Relaxed surfaces of ZnSi3N2C2 (Pmn21)

Miller indices refer to the conventional cell with roughly a = 6.2 Å, b = 5.3 Å, c = 5.0 Å. A slab's termination, or an adsorbate's site, needn't be the most stable one. Unless it was free, the lattice is the bulk crystal's, which may come from another functional.

A (010) slab (8 C, 8 N, 12 Si and 4 Zn atoms), relaxed in r2SCAN:
32
Lattice="5.0425 0 0 0 6.1546 0 0 0 22.85" pbc="T T F"
N 2.998 3.077 7.047
N 3.283 0 7.228
Zn 4.932 3.077 7.163
Si 4.969 0 7.391
C 0.74 1.458 7.925
Si 2.584 1.594 7.873
Si 2.584 4.56 7.873
C 0.74 4.697 7.925
C 3.239 1.639 9.635
C 3.239 4.516 9.635
Si 0.023 1.554 9.665
Si 0.023 4.601 9.665
N 0.754 3.077 10.361
Zn 2.558 0 10.502
Si 2.575 3.077 10.489
N 0.472 0 10.595
Zn 0.037 3.077 12.348
N 2.993 3.077 12.255
Si 0.053 0 12.361
N 3.275 0 12.489
C 0.718 1.438 13.216
Si 2.545 1.524 13.185
Si 2.545 4.631 13.185
C 0.718 4.716 13.216
C 3.261 1.619 14.925
C 3.261 4.535 14.925
Si 0.062 1.483 14.977
Si 0.062 4.672 14.977
Si 2.448 3.077 15.459
N 0.761 3.077 15.623
Zn 2.41 0 15.688
N 0.477 0 15.803
